Relaxed structures from a DFT study of Ti on Si's site at the C core of the Frank partial of vacancy type in SiC (P63mc)

They can include metastable forms and reference structures, such as a clean host or a free molecule. Learned potentials proposed many of the starting structures, and made any amorphous part.

The defect in the dipole's cell (C360Si359Ti, charge -2), relaxed in r2SCAN:
720
Lattice="15.9459 -19.0004 0.0069 16.0182 19.0004 0.1043 0 0 12.3107" pbc="T T T"
Si 21.267 -10.886 0.045
C 15.935 -9.073 0.032
Si 19.473 -8.434 0.048
C 14.193 -6.485 0.047
C 21.251 -8.996 0.051
C 19.479 -6.546 0.065
Si 15.979 -5.926 0.061
Si 21.234 -5.863 0.069
C 16.028 -4.057 0.09
C 21.251 -3.999 0.084
C 10.7 -3.703 0.059
Si 17.792 -3.434 0.094
Si 12.537 -3.321 0.09
C 17.871 -1.563 0.125
Si 16.131 -0.931 0.134
Si 21.356 -0.905 0.125
C 9.001 2.947 0.081
C 14.295 3.413 0.132
C 19.493 3.421 0.128
Si 10.717 3.738 0.115
Si 21.254 3.98 0.123
Si 16.032 4.055 0.126
C 10.699 5.614 0.094
Si 7.126 5.746 0.059
C 21.28 5.847 0.099
C 16.013 5.931 0.106
Si 12.458 6.376 0.1
Si 17.773 6.568 0.102
C 7.129 7.658 0.06
C 12.47 8.258 0.086
C 17.769 8.461 0.087
Si 10.661 8.684 0.078
Si 15.992 9.076 0.086
C 10.662 10.566 0.064
C 12.671 -1.498 0.16
Si 10.95 -0.813 0.176
C 16.12 0.933 0.157
C 21.259 0.919 0.23
C 10.989 0.954 0.203
Si 19.535 1.548 0.172
Si 14.381 1.551 0.168
Ti 8.818 0.854 0.318
C 4.396 -0.38 1.441
Si 6.234 0.141 1.366
C 25.279 0.462 1.433
C 16.785 -16.757 1.494
C 18.622 -14.205 1.534
C 13.238 -14.036 1.516
Si 15.035 -13.49 1.527
C 15.044 -11.569 1.55
C 9.733 -11.098 1.528
Si 13.287 -10.821 1.544
C 7.943 -8.389 1.513
Si 11.511 -8.143 1.545
C 6.151 -5.686 1.496
Si 7.955 -5.226 1.489
C 7.971 -3.332 1.46
C 2.6 -2.919 1.474
Si 4.422 -2.329 1.461
Si 0.78 0.318 1.46
Si 27.189 0.527 1.528
C 6.356 2.257 1.507
Si 2.67 2.869 1.494
Si 20.414 -13.524 1.556
C 20.404 -11.59 1.577
Si 18.611 -10.999 1.566
C 18.598 -9.097 1.581
C 13.265 -8.928 1.558
C 23.924 -8.746 1.601
Si 16.83 -8.456 1.576
Si 22.118 -8.305 1.595
C 16.843 -6.567 1.597
C 22.116 -6.437 1.605
C 11.514 -6.261 1.559
Si 18.609 -5.935 1.606
Si 13.334 -5.825 1.586
Si 23.864 -5.707 1.601
C 18.645 -4.063 1.627
C 13.39 -3.977 1.623
C 23.842 -3.889 1.6
Si 15.175 -3.411 1.631
Si 20.396 -3.401 1.629
Si 9.793 -3.009 1.597
Si 25.491 -2.966 1.598
C 29.105 -2.935 1.585
Si 24.226 -1.086 1.561
C 30.89 -0.309 1.569
C 27.372 2.522 1.585
Si 29.189 3.024 1.597
Si 8.065 3.309 1.607
Si 23.883 3.792 1.587
C 8.03 5.231 1.616
C 23.937 5.645 1.601
C 13.373 5.844 1.643
C 18.644 5.931 1.644
Si 25.757 6.001 1.615
Si 9.782 6.098 1.626
Si 15.126 6.535 1.642
Si 20.42 6.502 1.636
C 9.798 7.985 1.618
Si 7.983 8.374 1.602
C 15.124 8.423 1.627
C 20.419 8.387 1.623
Si 23.995 8.721 1.619
Si 13.329 8.942 1.623
Si 18.656 9.071 1.624
C 13.317 10.842 1.608
C 18.637 10.968 1.612
Si 11.508 11.302 1.602
Si 22.197 11.41 1.613
Si 16.853 11.628 1.609
C 11.492 13.216 1.594
C 16.829 13.547 1.596
Si 13.212 14.089 1.591
Si 18.624 14.161 1.594
Si 14.964 16.753 1.577
C 15.266 -1.548 1.669
C 20.49 -1.543 1.659
C 9.867 -1.17 1.738
Si 13.532 -0.905 1.688
Si 18.732 -0.933 1.665
C 13.538 0.936 1.709
C 18.687 0.93 1.704
Si 11.771 1.509 1.723
Si 16.955 1.563 1.691
C 11.673 3.331 1.67
C 16.897 3.441 1.666
C 22.097 3.356 1.665
Si 13.402 3.988 1.664
Si 18.645 4.053 1.664
Si 22.183 1.499 1.797
C 8.63 -0.177 2.191
C 7.197 -0.641 2.759
Si 24.47 1.267 2.931
C 14.044 -16.693 3.028
Si 15.875 -16.102 3.037
C 8.825 -5.955 3.039
Si 5.293 -4.968 3.03
C 5.307 -3.042 3.007
Si 7.135 -2.554 2.969
C 1.687 -0.332 3.002
Si 3.521 0.291 2.98
C 3.584 2.229 3.03
Si 5.415 2.894 3.047
C 15.917 -14.174 3.063
Si 17.717 -13.56 3.075
Si 12.385 -13.298 3.059
C 17.719 -11.638 3.099
C 12.386 -11.382 3.079
Si 15.944 -10.97 3.093
Si 21.266 -10.885 3.123
Si 10.638 -10.569 3.069
C 15.935 -9.073 3.109
C 21.251 -8.996 3.129
C 10.599 -8.677 3.078
Si 14.177 -8.363 3.102
Si 19.473 -8.434 3.125
Si 24.797 -8.038 3.141
Si 8.844 -7.851 3.053
C 14.193 -6.486 3.122
C 19.48 -6.547 3.142
C 24.798 -6.168 3.14
Si 15.98 -5.926 3.137
Si 21.235 -5.863 3.146
Si 10.652 -5.567 3.098
Si 26.517 -5.261 3.139
C 10.695 -3.704 3.137
Si 22.991 -3.31 3.139
C 26.489 -3.334 3.136
Si 28.155 -2.329 3.121
C 23.156 -1.419 3.122
C 28.069 -0.271 3.083
Si 29.957 0.352 3.108
C 24.706 3.096 3.111
Si 26.545 3.321 3.13
C 5.387 4.866 3.09
Si 7.12 5.747 3.14
Si 23.079 6.324 3.148
C 7.127 7.658 3.141
C 10.662 10.566 3.142
Si 14.171 11.552 3.145
Si 19.531 11.576 3.15
C 14.141 13.492 3.133
C 19.511 13.49 3.137
Si 15.92 14.183 3.132
C 15.89 16.111 3.12
Si 17.709 16.743 3.116
C 16.028 -4.057 3.163
C 21.252 -3.999 3.161
Si 17.793 -3.434 3.169
Si 12.535 -3.327 3.162
C 17.87 -1.562 3.198
C 12.661 -1.501 3.224
Si 10.934 -0.857 3.246
Si 16.129 -0.93 3.203
Si 21.358 -0.905 3.2
C 16.115 0.934 3.226
Si 19.538 1.549 3.247
Si 14.375 1.554 3.231
C 8.988 2.87 3.187
C 14.294 3.414 3.205
C 19.495 3.422 3.204
Si 10.734 3.746 3.199
Si 21.255 3.98 3.201
Si 16.033 4.056 3.201
C 26.606 5.249 3.152
C 10.69 5.609 3.176
C 21.28 5.847 3.177
C 16.012 5.931 3.183
Si 12.458 6.375 3.177
Si 17.774 6.568 3.18
C 23.078 8.202 3.156
C 12.469 8.256 3.165
C 17.769 8.461 3.166
Si 10.66 8.683 3.155
Si 21.322 8.95 3.161
Si 15.992 9.076 3.164
C 21.3 10.839 3.154
C 15.971 10.978 3.151
C 11.016 0.926 3.311
C 21.262 0.919 3.306
Si 9.194 1.019 3.461
Si 6.338 0.186 4.365
C 7.986 -3.337 4.53
Si 4.439 -2.322 4.534
C 4.471 -0.373 4.476
Si 0.775 0.319 4.544
C 25.278 0.462 4.511
C 16.783 -16.756 4.574
C 18.62 -14.203 4.613
C 13.237 -14.036 4.594
Si 15.034 -13.49 4.605
Si 20.411 -13.523 4.634
C 15.044 -11.569 4.627
C 9.733 -11.099 4.606
Si 18.61 -10.998 4.644
Si 13.287 -10.822 4.621
C 13.265 -8.929 4.635
C 7.944 -8.39 4.593
Si 11.512 -8.145 4.622
C 11.516 -6.263 4.635
C 6.156 -5.685 4.574
Si 7.964 -5.233 4.567
C 2.612 -2.912 4.552
Si 24.226 -1.086 4.639
Si 27.188 0.527 4.607
C 6.351 2.272 4.579
Si 2.667 2.873 4.573
C 20.402 -11.59 4.655
C 18.598 -9.097 4.658
C 23.924 -8.744 4.678
Si 16.83 -8.456 4.653
Si 22.117 -8.304 4.672
C 16.843 -6.567 4.672
C 22.116 -6.437 4.683
Si 18.609 -5.935 4.682
Si 13.336 -5.827 4.661
Si 23.863 -5.707 4.679
C 18.647 -4.064 4.702
C 13.394 -3.979 4.695
C 23.841 -3.889 4.678
Si 15.179 -3.414 4.705
Si 20.397 -3.401 4.705
Si 9.806 -3.009 4.681
Si 25.491 -2.966 4.676
C 29.104 -2.935 4.664
C 15.272 -1.55 4.738
C 20.493 -1.544 4.733
Si 18.736 -0.933 4.737
C 30.886 -0.308 4.652
C 27.372 2.522 4.663
Si 29.189 3.024 4.675
Si 8.04 3.305 4.701
C 11.683 3.327 4.746
C 16.9 3.441 4.74
C 22.097 3.356 4.743
Si 23.882 3.791 4.665
Si 13.413 3.992 4.74
Si 18.647 4.053 4.74
C 8.031 5.221 4.691
C 23.937 5.644 4.679
C 13.374 5.845 4.72
C 18.645 5.931 4.721
Si 25.757 6 4.693
Si 9.778 6.099 4.707
Si 15.128 6.536 4.719
Si 20.421 6.502 4.714
C 9.797 7.985 4.696
Si 7.982 8.377 4.679
C 15.124 8.424 4.706
C 20.419 8.387 4.703
Si 23.995 8.72 4.697
Si 13.329 8.942 4.701
Si 18.656 9.072 4.703
C 13.317 10.842 4.687
C 18.638 10.97 4.693
Si 11.508 11.302 4.68
Si 22.198 11.409 4.692
Si 16.855 11.63 4.687
C 11.492 13.217 4.672
C 16.833 13.55 4.674
Si 13.212 14.09 4.67
Si 18.629 14.166 4.672
Si 14.964 16.753 4.657
C 9.934 -1.175 4.84
Si 13.54 -0.91 4.754
C 13.563 0.932 4.781
C 18.692 0.929 4.776
Si 11.821 1.51 4.817
Si 16.961 1.564 4.758
Si 22.181 1.499 4.877
C 8.755 -0.077 5.146
C 7.277 -0.568 5.756
Si 7.177 -2.515 6.023
Si 3.568 0.297 6.043
Si 24.469 1.267 6.009
C 14.044 -16.692 6.107
Si 15.876 -16.1 6.116
C 15.917 -14.173 6.141
Si 12.384 -13.298 6.137
Si 10.638 -10.57 6.147
Si 8.846 -7.85 6.132
C 8.831 -5.952 6.119
Si 5.309 -4.951 6.106
C 5.34 -3.011 6.08
C 1.716 -0.328 6.07
C 3.591 2.232 6.105
Si 5.413 2.9 6.124
Si 17.716 -13.559 6.154
C 17.719 -11.638 6.177
C 12.387 -11.382 6.156
Si 15.944 -10.97 6.171
Si 21.265 -10.885 6.2
C 15.936 -9.074 6.187
C 21.251 -8.996 6.207
C 10.6 -8.678 6.155
Si 14.178 -8.365 6.179
Si 19.472 -8.434 6.203
Si 24.797 -8.036 6.218
C 14.195 -6.488 6.197
C 19.479 -6.546 6.22
C 24.798 -6.167 6.218
Si 15.981 -5.928 6.213
Si 21.234 -5.862 6.224
Si 10.659 -5.569 6.175
Si 26.517 -5.26 6.217
C 16.032 -4.059 6.237
C 21.251 -3.999 6.239
C 10.709 -3.706 6.213
Si 17.797 -3.435 6.245
Si 12.549 -3.331 6.238
Si 22.99 -3.31 6.217
C 26.489 -3.333 6.214
Si 28.155 -2.328 6.199
C 23.155 -1.418 6.2
C 28.067 -0.27 6.162
Si 29.956 0.353 6.187
C 24.705 3.097 6.189
Si 26.545 3.321 6.208
C 5.387 4.869 6.166
C 26.606 5.249 6.23
Si 7.12 5.749 6.216
Si 23.079 6.324 6.227
C 7.127 7.658 6.215
C 23.079 8.203 6.235
C 12.469 8.257 6.242
C 17.77 8.463 6.245
Si 10.66 8.685 6.233
Si 21.323 8.952 6.24
Si 15.993 9.078 6.242
C 10.662 10.566 6.22
C 21.302 10.843 6.233
C 15.973 10.981 6.229
Si 14.173 11.554 6.223
Si 19.536 11.583 6.228
C 14.143 13.494 6.211
C 19.523 13.502 6.214
Si 15.924 14.187 6.211
C 15.898 16.115 6.198
Si 17.722 16.748 6.193
C 17.881 -1.565 6.27
C 12.698 -1.507 6.301
Si 10.987 -0.858 6.334
Si 16.145 -0.932 6.272
Si 21.356 -0.905 6.279
C 16.138 0.932 6.295
Si 19.535 1.548 6.325
Si 14.409 1.555 6.3
C 8.998 2.871 6.263
C 14.304 3.416 6.279
C 19.494 3.421 6.282
Si 10.743 3.752 6.277
Si 21.255 3.98 6.279
Si 16.04 4.058 6.277
C 10.692 5.612 6.252
C 21.28 5.847 6.255
C 16.016 5.933 6.26
Si 12.462 6.378 6.256
Si 17.776 6.569 6.258
C 11.061 0.931 6.388
C 21.26 0.919 6.384
Si 9.239 1.029 6.535
Si 6.383 0.231 7.444
C 4.506 -0.358 7.548
Si 7.971 -5.217 7.643
C 8.003 -3.312 7.601
C 2.628 -2.902 7.628
Si 4.462 -2.304 7.611
Si 0.791 0.321 7.616
C 25.277 0.463 7.589
C 16.788 -16.754 7.651
C 18.622 -14.203 7.69
C 13.237 -14.036 7.672
Si 15.035 -13.489 7.683
Si 20.411 -13.523 7.713
C 15.045 -11.569 7.706
C 20.402 -11.589 7.732
C 9.733 -11.097 7.684
Si 18.609 -10.998 7.722
Si 13.288 -10.821 7.699
C 18.597 -9.096 7.736
C 13.267 -8.929 7.713
Si 16.829 -8.456 7.732
C 7.945 -8.385 7.671
Si 11.513 -8.146 7.699
C 11.52 -6.267 7.711
Si 13.34 -5.831 7.738
C 6.165 -5.673 7.651
C 29.107 -2.933 7.741
Si 24.224 -1.086 7.717
C 30.895 -0.307 7.726
Si 27.186 0.528 7.685
C 6.365 2.287 7.656
C 27.371 2.522 7.741
Si 2.673 2.872 7.651
Si 23.882 3.791 7.743
C 11.493 13.218 7.75
Si 13.213 14.091 7.747
Si 18.638 14.174 7.75
Si 14.968 16.756 7.734
C 23.924 -8.743 7.755
Si 22.117 -8.303 7.75
C 16.842 -6.566 7.751
C 22.115 -6.436 7.761
Si 18.608 -5.934 7.761
Si 23.863 -5.706 7.757
C 18.645 -4.063 7.782
C 13.404 -3.985 7.769
C 23.84 -3.889 7.756
Si 15.189 -3.416 7.781
Si 20.396 -3.401 7.784
Si 9.827 -3.003 7.755
Si 25.49 -2.966 7.754
C 15.306 -1.555 7.809
C 20.491 -1.544 7.813
Si 13.59 -0.91 7.82
Si 18.733 -0.934 7.818
C 13.618 0.931 7.841
Si 16.959 1.561 7.842
Si 29.189 3.025 7.753
Si 8.053 3.319 7.777
C 11.702 3.339 7.815
C 16.899 3.44 7.82
C 22.096 3.356 7.821
Si 13.427 3.999 7.816
Si 18.646 4.052 7.819
C 8.032 5.228 7.764
C 23.937 5.645 7.757
C 13.381 5.85 7.797
C 18.645 5.931 7.799
Si 25.756 6.001 7.771
Si 9.782 6.103 7.785
Si 15.132 6.539 7.797
Si 20.421 6.503 7.792
C 9.797 7.987 7.773
Si 7.982 8.38 7.755
C 15.126 8.426 7.783
C 20.419 8.389 7.781
Si 23.996 8.723 7.776
Si 13.331 8.944 7.778
Si 18.657 9.075 7.781
C 13.318 10.844 7.764
C 18.641 10.975 7.77
Si 11.509 11.303 7.758
Si 22.202 11.417 7.77
Si 16.857 11.633 7.765
C 16.839 13.555 7.752
C 9.976 -1.169 7.901
C 18.689 0.928 7.857
Si 11.895 1.528 7.87
Si 22.179 1.499 7.955
C 8.798 -0.054 8.17
C 7.326 -0.542 8.839
Si 7.198 -2.491 9.104
C 1.723 -0.326 9.144
Si 3.584 0.299 9.121
Si 24.468 1.267 9.088
C 14.045 -16.692 9.184
Si 15.877 -16.101 9.193
C 15.918 -14.173 9.218
Si 17.718 -13.56 9.232
Si 12.384 -13.297 9.214
C 12.386 -11.381 9.234
Si 15.945 -10.969 9.249
Si 10.638 -10.567 9.225
C 10.6 -8.674 9.234
Si 8.845 -7.841 9.211
C 8.83 -5.937 9.2
Si 10.663 -5.57 9.249
Si 5.316 -4.939 9.185
C 5.354 -2.996 9.158
C 28.069 -0.27 9.238
C 3.599 2.234 9.183
Si 5.425 2.897 9.209
C 5.39 4.869 9.243
C 17.72 -11.638 9.255
Si 21.264 -10.883 9.277
C 15.935 -9.073 9.265
C 21.25 -8.994 9.285
Si 14.177 -8.363 9.258
Si 19.472 -8.433 9.281
Si 24.797 -8.037 9.296
C 14.194 -6.485 9.279
C 19.478 -6.545 9.298
C 24.797 -6.167 9.295
Si 15.98 -5.926 9.294
Si 21.234 -5.862 9.302
Si 26.517 -5.26 9.295
C 16.029 -4.057 9.321
C 21.251 -3.999 9.317
C 10.721 -3.715 9.282
Si 17.794 -3.435 9.326
Si 12.564 -3.336 9.312
Si 22.989 -3.31 9.295
C 26.489 -3.333 9.291
Si 28.155 -2.328 9.276
C 23.154 -1.418 9.278
Si 29.96 0.354 9.262
C 9.024 2.894 9.328
C 24.705 3.097 9.266
Si 26.544 3.321 9.285
C 26.606 5.249 9.308
C 10.7 5.617 9.327
Si 7.119 5.759 9.289
C 21.28 5.847 9.332
C 16.015 5.932 9.339
Si 23.078 6.325 9.304
Si 12.465 6.38 9.334
Si 17.775 6.569 9.336
C 7.125 7.665 9.288
C 23.078 8.203 9.312
C 12.471 8.259 9.319
C 17.77 8.462 9.321
Si 10.661 8.686 9.311
Si 21.323 8.955 9.317
Si 15.993 9.079 9.319
C 10.662 10.567 9.297
C 21.305 10.848 9.31
C 15.973 10.982 9.305
Si 14.173 11.554 9.3
Si 19.539 11.587 9.306
C 14.144 13.495 9.288
C 19.529 13.509 9.292
Si 15.926 14.189 9.287
C 15.901 16.117 9.273
Si 17.727 16.751 9.268
C 17.876 -1.564 9.356
C 12.765 -1.52 9.354
Si 11.086 -0.856 9.355
Si 16.137 -0.933 9.363
Si 21.355 -0.905 9.358
C 11.168 0.935 9.406
C 16.131 0.931 9.385
Si 19.533 1.547 9.405
Si 14.398 1.551 9.395
C 14.3 3.413 9.362
C 19.493 3.421 9.361
Si 10.763 3.761 9.353
Si 21.254 3.98 9.357
Si 16.037 4.056 9.358
C 21.258 0.919 9.463
Si 9.378 1.087 9.507
C 4.503 -0.359 10.629
Si 6.416 0.224 10.606
C 16.788 -16.755 10.727
C 13.238 -14.036 10.749
C 7.944 -8.385 10.747
C 6.165 -5.666 10.73
Si 7.968 -5.194 10.728
C 8.002 -3.268 10.7
C 2.623 -2.904 10.704
Si 4.458 -2.305 10.692
Si 0.789 0.32 10.689
C 25.278 0.463 10.666
C 6.381 2.291 10.743
Si 2.675 2.87 10.728
C 18.624 -14.204 10.768
Si 15.035 -13.489 10.76
Si 20.415 -13.525 10.791
C 15.044 -11.569 10.783
C 20.404 -11.59 10.81
C 9.733 -11.097 10.761
Si 18.611 -10.998 10.8
Si 13.287 -10.821 10.777
C 18.598 -9.097 10.814
C 13.266 -8.928 10.791
C 23.923 -8.744 10.833
Si 16.829 -8.456 10.81
Si 22.117 -8.304 10.828
Si 11.512 -8.143 10.778
C 16.842 -6.566 10.83
C 22.115 -6.436 10.839
C 11.517 -6.262 10.793
Si 18.608 -5.934 10.839
Si 13.336 -5.826 10.821
Si 23.863 -5.707 10.834
C 23.841 -3.889 10.834
Si 9.843 -3.007 10.816
Si 25.49 -2.966 10.831
C 29.107 -2.934 10.817
Si 24.225 -1.086 10.795
C 30.894 -0.307 10.801
Si 27.188 0.528 10.762
C 27.372 2.522 10.818
Si 29.189 3.025 10.83
Si 23.882 3.791 10.821
C 8.03 5.246 10.827
C 23.937 5.645 10.835
Si 25.756 6.001 10.849
C 9.799 7.989 10.849
Si 7.983 8.377 10.833
C 13.318 10.844 10.841
C 18.64 10.973 10.844
Si 11.509 11.303 10.835
Si 22.204 11.421 10.847
Si 16.857 11.632 10.842
C 11.493 13.217 10.827
C 16.837 13.554 10.828
Si 13.213 14.091 10.824
Si 18.635 14.173 10.827
Si 14.967 16.755 10.809
C 18.644 -4.063 10.861
C 13.395 -3.977 10.859
Si 15.181 -3.413 10.866
Si 20.396 -3.401 10.862
C 15.281 -1.551 10.905
C 20.49 -1.543 10.893
C 10.099 -1.198 10.878
Si 13.552 -0.908 10.926
Si 18.732 -0.934 10.899
C 13.581 0.931 10.944
C 18.687 0.929 10.939
Si 16.955 1.561 10.927
Si 8.075 3.334 10.858
C 11.689 3.331 10.901
C 16.897 3.44 10.9
C 22.096 3.356 10.898
Si 13.413 3.991 10.899
Si 18.645 4.052 10.897
C 13.378 5.846 10.876
C 18.644 5.93 10.877
Si 9.783 6.104 10.863
Si 15.129 6.536 10.875
Si 20.42 6.503 10.869
C 15.125 8.424 10.86
C 20.419 8.388 10.857
Si 23.995 8.723 10.852
Si 13.331 8.944 10.857
Si 18.657 9.074 10.857
C 9.157 -0.049 10.964
Si 11.832 1.51 10.992
Si 22.18 1.499 11.032
C 5.321 -3.027 12.241
Si 7.145 -2.465 12.227
C 7.047 -0.545 12.166
C 1.707 -0.331 12.221
Si 3.557 0.292 12.198
Si 24.469 1.267 12.166
C 14.045 -16.692 12.261
Si 15.877 -16.102 12.269
C 15.918 -14.174 12.296
Si 17.718 -13.56 12.309
Si 12.384 -13.297 12.292
C 17.72 -11.639 12.332
C 12.386 -11.381 12.312
Si 15.945 -10.97 12.326
Si 10.637 -10.568 12.303
C 10.599 -8.675 12.311
Si 14.177 -8.363 12.336
Si 8.843 -7.845 12.286
C 8.826 -5.945 12.274
Si 10.654 -5.565 12.331
Si 5.299 -4.95 12.264
C 28.069 -0.271 12.315
Si 29.959 0.353 12.339
C 3.594 2.229 12.261
Si 5.423 2.893 12.286
C 24.706 3.096 12.344
C 5.391 4.866 12.324
Si 17.718 16.745 12.344
Si 24.797 -8.038 12.374
C 24.798 -6.168 12.373
Si 26.517 -5.261 12.372
Si 22.99 -3.31 12.372
C 26.489 -3.334 12.368
Si 28.155 -2.329 12.353
C 23.154 -1.418 12.356
Si 26.545 3.321 12.363
C 26.606 5.249 12.385
Si 23.079 6.324 12.381
C 23.078 8.202 12.389
Si 21.322 8.953 12.392
C 21.302 10.844 12.384
C 15.972 10.979 12.382
Si 14.172 11.553 12.378
Si 19.534 11.581 12.383
C 14.142 13.493 12.365
C 19.516 13.496 12.369
Si 15.922 14.185 12.364
C 15.895 16.113 12.35
